Relaxed structures: Fm-3m Rh(111) on Pnnm InS(010)

6 cells of Rh(111) on 2 of InS(010), with [1-21] along [100]; the film is strained by −1.8% and −3.4% in the plane and +1.6% along its normal. The learned potential PET-MAD placed the film on the substrate, for up to three pairs of terminations. DFT then relaxed up to 6 Å on each side of the interface, with the rest of the substrate held and the rest of the film rigid, and the same atoms of each slab alone.

The interface (In20Rh36S20), relaxed in r2SCAN+rVV10:
76
Lattice="0 4.4877 0 -7.9088 0 0 0 0 51.84" pbc="T T F"
S -5.947 1.84 6.787
S -1.993 1.84 6.787
In -3.974 0.785 7.771
In -0.019 0.785 7.771
In -7.908 3.924 10.198
In -3.953 3.924 10.198
S -5.932 2.329 10.534
S -1.977 2.329 10.534
S -3.954 0.085 12.63
S 0 0.085 12.63
In -5.932 1.684 12.991
In -1.977 1.684 12.991
In -5.932 2.804 15.541
In -1.977 2.804 15.541
S -3.954 4.403 15.901
S 0 4.403 15.901
S -5.932 2.159 17.98
S -1.977 2.159 17.98
In -3.954 0.56 18.341
In 0 0.56 18.341
In -3.954 3.928 20.891
In 0 3.928 20.891
S -5.932 2.328 21.252
S -1.977 2.328 21.252
S -3.954 0.085 23.33
S 0 0.085 23.33
In -5.932 1.684 23.691
In -1.977 1.684 23.691
In -5.932 2.804 26.241
In -1.977 2.804 26.241
S -3.954 4.403 26.601
S 0 4.403 26.601
S -5.93 2.174 28.689
S -1.981 2.17 28.699
In -3.955 0.549 29.03
In 0 0.56 29.024
In -7.832 4.345 31.706
In -4.071 4.266 31.699
S -5.898 1.899 32.173
S -1.948 2.388 32.245
Rh -5.901 3.352 33.914
Rh -7.203 1.093 34.019
Rh -4.593 1.093 34.013
Rh -3.26 3.303 33.989
Rh -0.628 3.3 33.99
Rh -1.945 1.035 34.068
Rh -7.222 4.042 36.203
Rh -4.576 4.042 36.202
Rh -5.898 1.803 36.298
Rh -3.271 1.798 36.28
Rh -0.618 1.799 36.281
Rh -1.945 4.043 36.264
Rh -5.899 0.297 38.467
Rh -3.264 0.293 38.459
Rh -0.625 0.293 38.46
Rh -7.22 2.547 38.468
Rh -4.577 2.547 38.469
Rh -1.944 2.536 38.494
Rh -7.216 1.032 40.688
Rh -4.58 1.032 40.688
Rh -1.944 1.032 40.688
Rh -5.898 3.276 40.688
Rh -3.262 3.276 40.688
Rh -0.625 3.276 40.688
Rh -5.903 1.78 42.882
Rh -3.267 1.78 42.882
Rh -0.63 1.78 42.882
Rh -7.221 4.023 42.882
Rh -4.585 4.023 42.882
Rh -1.948 4.023 42.882
Rh -5.902 0.275 45.065
Rh -3.266 0.275 45.065
Rh -0.629 0.275 45.065
Rh -7.22 2.519 45.065
Rh -4.584 2.519 45.065
Rh -1.948 2.519 45.065

The strained slab of Fm-3m Rh(111) alone (Rh36), relaxed in r2SCAN+rVV10:
36
Lattice="0 4.4877 0 -7.9088 0 0 0 0 24" pbc="T T F"
Rh -7.22 1.051 6.498
Rh -4.584 1.051 6.498
Rh -1.948 1.051 6.498
Rh -5.902 3.295 6.498
Rh -3.266 3.295 6.498
Rh -0.63 3.295 6.498
Rh -5.903 1.794 8.685
Rh -3.266 1.794 8.685
Rh -0.63 1.794 8.685
Rh -7.221 4.038 8.684
Rh -4.585 4.038 8.684
Rh -1.948 4.038 8.684
Rh -5.903 0.29 10.896
Rh -3.267 0.29 10.896
Rh -0.63 0.29 10.896
Rh -7.221 2.534 10.896
Rh -4.585 2.534 10.896
Rh -1.948 2.534 10.896
Rh -7.22 1.024 13.113
Rh -4.584 1.024 13.113
Rh -1.948 1.024 13.113
Rh -5.902 3.268 13.113
Rh -3.266 3.268 13.113
Rh -0.63 3.268 13.113
Rh -5.907 1.772 15.307
Rh -3.271 1.772 15.307
Rh -0.634 1.772 15.307
Rh -7.225 4.015 15.307
Rh -4.589 4.015 15.307
Rh -1.952 4.015 15.307
Rh -5.906 0.267 17.49
Rh -3.27 0.267 17.49
Rh -0.634 0.267 17.49
Rh -7.224 2.511 17.49
Rh -4.588 2.511 17.49
Rh -1.952 2.511 17.49
